Relaxed structures: Rb2TiCl4Br2

Biaxial strain was applied to Rb2TiCl4Br2 in the (001) plane. Positive strain is tensile. The atoms and the rest of the lattice relaxed, so that the only stress is the imposed one.

Rb2TiCl4Br2 (I4/mmm), relaxed in r2SCAN+rVV10 (our DFT code):
{"group": "I4/mmm", "cell": {"a": 7.101, "c": 10.058}, "sites": [["Br", "4e", 0, 0, 0.2507], ["Cl", "8h", 0.2332, 0.2332, 0], ["Rb", "4d", 0, 0.5, 0.25], ["Ti", "2a", 0, 0, 0]]}

Rb2TiCl4Br2 (I4/mmm), relaxed in SCAN0 (VASP):
{"group": "I4/mmm", "cell": {"a": 7.158, "c": 10.139}, "sites": [["Br", "4e", 0, 0, 0.2474], ["Cl", "8h", 0.2298, 0.2298, 0], ["Rb", "4d", 0, 0.5, 0.25], ["Ti", "2a", 0, 0, 0]]}

Rb2TiCl4Br2 (I4/mmm), +0.8% biaxial strain in the (001) plane, relaxed in HSE06 (our DFT code):
{"group": "I4/mmm", "cell": {"a": 7.378, "c": 10.341}, "sites": [["Br", "4e", 0, 0, 0.2439], ["Cl", "8h", 0.2237, 0.2237, 0], ["Rb", "4d", 0, 0.5, 0.25], ["Ti", "2a", 0, 0, 0]]}

Rb2TiCl4Br2 (I4/mmm), +0.8% biaxial strain in the (001) plane, relaxed in PBEsol (our DFT code):
{"group": "I4/mmm", "cell": {"a": 7.192, "c": 10.016}, "sites": [["Br", "4e", 0, 0, 0.2507], ["Cl", "8h", 0.2294, 0.2294, 0], ["Rb", "4d", 0, 0.5, 0.25], ["Ti", "2a", 0, 0, 0]]}

Rb2TiCl4Br2 (I4/mmm), +0.8% biaxial strain in the (001) plane, relaxed in r2SCAN (our DFT code):
{"group": "I4/mmm", "cell": {"a": 7.274, "c": 10.145}, "sites": [["Br", "4e", 0, 0, 0.2491], ["Cl", "8h", 0.2282, 0.2282, 0], ["Rb", "4d", 0, 0.5, 0.25], ["Ti", "2a", 0, 0, 0]]}

Rb2TiCl4Br2 (I4/mmm), +0.8% biaxial strain in the (001) plane, relaxed in r2SCAN+rVV10 (our DFT code):
{"group": "I4/mmm", "cell": {"a": 7.157, "c": 9.969}, "sites": [["Br", "4e", 0, 0, 0.2526], ["Cl", "8h", 0.2316, 0.2316, 0], ["Rb", "4d", 0, 0.5, 0.25], ["Ti", "2a", 0, 0, 0]]}

Rb2TiCl4Br2 (I4/mmm), +0.8% biaxial strain in the (001) plane, relaxed in SCAN0 (VASP):
{"group": "I4/mmm", "cell": {"a": 7.221, "c": 10.049}, "sites": [["Br", "4e", 0, 0, 0.2494], ["Cl", "8h", 0.2279, 0.2279, 0], ["Rb", "4d", 0, 0.5, 0.25], ["Ti", "2a", 0, 0, 0]]}

Rb2TiCl4Br2 (I4/mmm), +1.6% biaxial strain in the (001) plane, relaxed in HSE06 (our DFT code):
{"group": "I4/mmm", "cell": {"a": 7.437, "c": 10.26}, "sites": [["Br", "4e", 0, 0, 0.2455], ["Cl", "8h", 0.2222, 0.2222, 0], ["Rb", "4d", 0, 0.5, 0.25], ["Ti", "2a", 0, 0, 0]]}

Rb2TiCl4Br2 (I4/mmm), +1.6% biaxial strain in the (001) plane, relaxed in PBEsol (our DFT code):
{"group": "I4/mmm", "cell": {"a": 7.249, "c": 9.927}, "sites": [["Br", "4e", 0, 0, 0.2526], ["Cl", "8h", 0.2278, 0.2278, 0], ["Rb", "4d", 0, 0.5, 0.25], ["Ti", "2a", 0, 0, 0]]}

Rb2TiCl4Br2 (I4/mmm), +1.6% biaxial strain in the (001) plane, relaxed in r2SCAN (our DFT code):
{"group": "I4/mmm", "cell": {"a": 7.332, "c": 10.057}, "sites": [["Br", "4e", 0, 0, 0.251], ["Cl", "8h", 0.2266, 0.2266, 0], ["Rb", "4d", 0, 0.5, 0.25], ["Ti", "2a", 0, 0, 0]]}

Rb2TiCl4Br2 (I4/mmm), +1.6% biaxial strain in the (001) plane, relaxed in r2SCAN+rVV10 (our DFT code):
{"group": "I4/mmm", "cell": {"a": 7.214, "c": 9.877}, "sites": [["Br", "4e", 0, 0, 0.2546], ["Cl", "8h", 0.2301, 0.2301, 0], ["Rb", "4d", 0, 0.5, 0.25], ["Ti", "2a", 0, 0, 0]]}

Rb2TiCl4Br2 (I4/mmm), +1.6% biaxial strain in the (001) plane, relaxed in SCAN0 (VASP):
{"group": "I4/mmm", "cell": {"a": 7.279, "c": 9.956}, "sites": [["Br", "4e", 0, 0, 0.2513], ["Cl", "8h", 0.2265, 0.2265, 0], ["Rb", "4d", 0, 0.5, 0.25], ["Ti", "2a", 0, 0, 0]]}

Rb2TiCl4Br2 (I4/mmm), +2.4% biaxial strain in the (001) plane, relaxed in HSE06 (our DFT code):
{"group": "I4/mmm", "cell": {"a": 7.496, "c": 10.176}, "sites": [["Br", "4e", 0, 0, 0.2472], ["Cl", "8h", 0.2206, 0.2206, 0], ["Rb", "4d", 0, 0.5, 0.25], ["Ti", "2a", 0, 0, 0]]}

Rb2TiCl4Br2 (I4/mmm), +2.4% biaxial strain in the (001) plane, relaxed in PBEsol (our DFT code):
{"group": "I4/mmm", "cell": {"a": 7.306, "c": 9.84}, "sites": [["Br", "4e", 0, 0, 0.2544], ["Cl", "8h", 0.2263, 0.2263, 0], ["Rb", "4d", 0, 0.5, 0.25], ["Ti", "2a", 0, 0, 0]]}

Rb2TiCl4Br2 (I4/mmm), +2.4% biaxial strain in the (001) plane, relaxed in r2SCAN (our DFT code):
{"group": "I4/mmm", "cell": {"a": 7.389, "c": 9.967}, "sites": [["Br", "4e", 0, 0, 0.2529], ["Cl", "8h", 0.2251, 0.2251, 0], ["Rb", "4d", 0, 0.5, 0.25], ["Ti", "2a", 0, 0, 0]]}

Rb2TiCl4Br2 (I4/mmm), +2.4% biaxial strain in the (001) plane, relaxed in LDA (VASP):
{"group": "I4/mmm", "cell": {"a": 7.078, "c": 9.477}, "sites": [["Br", "4e", 0, 0, 0.2615], ["Cl", "8h", 0.2321, 0.2321, 0], ["Rb", "4d", 0, 0.5, 0.25], ["Ti", "2a", 0, 0, 0]]}

Rb2TiCl4Br2 (I4/mmm), +2.4% biaxial strain in the (001) plane, relaxed in r2SCAN+rVV10 (our DFT code):
{"group": "I4/mmm", "cell": {"a": 7.271, "c": 9.781}, "sites": [["Br", "4e", 0, 0, 0.2567], ["Cl", "8h", 0.2285, 0.2285, 0], ["Rb", "4d", 0, 0.5, 0.25], ["Ti", "2a", 0, 0, 0]]}

Rb2TiCl4Br2 (I4/mmm), +2.4% biaxial strain in the (001) plane, relaxed in SCAN0 (VASP):
{"group": "I4/mmm", "cell": {"a": 7.336, "c": 9.866}, "sites": [["Br", "4e", 0, 0, 0.2533], ["Cl", "8h", 0.2251, 0.2251, 0], ["Rb", "4d", 0, 0.5, 0.25], ["Ti", "2a", 0, 0, 0]]}

Rb2TiCl4Br2 (I4/mmm), +2.4% biaxial strain in the (001) plane, other dimensions held, relaxed in HSE06 (our DFT code):
{"group": "I4/mmm", "cell": {"a": 7.496, "c": 10.425}, "sites": [["Br", "4e", 0, 0, 0.2422], ["Cl", "8h", 0.2205, 0.2205, 0], ["Rb", "4d", 0, 0.5, 0.25], ["Ti", "2a", 0, 0, 0]]}

Rb2TiCl4Br2 (I4/mmm), +2.4% biaxial strain in the (001) plane, other dimensions held, relaxed in PBEsol (our DFT code):
{"group": "I4/mmm", "cell": {"a": 7.306, "c": 10.098}, "sites": [["Br", "4e", 0, 0, 0.249], ["Cl", "8h", 0.2261, 0.2261, 0], ["Rb", "4d", 0, 0.5, 0.25], ["Ti", "2a", 0, 0, 0]]}

Rb2TiCl4Br2 (I4/mmm), +2.4% biaxial strain in the (001) plane, other dimensions held, relaxed in r2SCAN (our DFT code):
{"group": "I4/mmm", "cell": {"a": 7.389, "c": 10.232}, "sites": [["Br", "4e", 0, 0, 0.2475], ["Cl", "8h", 0.2249, 0.2249, 0], ["Rb", "4d", 0, 0.5, 0.25], ["Ti", "2a", 0, 0, 0]]}

Rb2TiCl4Br2 (I4/mmm), +2.4% biaxial strain in the (001) plane, other dimensions held, relaxed in r2SCAN+rVV10 (our DFT code):
{"group": "I4/mmm", "cell": {"a": 7.271, "c": 10.058}, "sites": [["Br", "4e", 0, 0, 0.251], ["Cl", "8h", 0.2284, 0.2284, 0], ["Rb", "4d", 0, 0.5, 0.25], ["Ti", "2a", 0, 0, 0]]}

Rb2TiCl4Br2 (I4/mmm), +2.4% biaxial strain in the (001) plane, other dimensions held, relaxed in SCAN0 (VASP):
{"group": "I4/mmm", "cell": {"a": 7.336, "c": 10.134}, "sites": [["Br", "4e", 0, 0, 0.2474], ["Cl", "8h", 0.2251, 0.2251, 0], ["Rb", "4d", 0, 0.5, 0.25], ["Ti", "2a", 0, 0, 0]]}
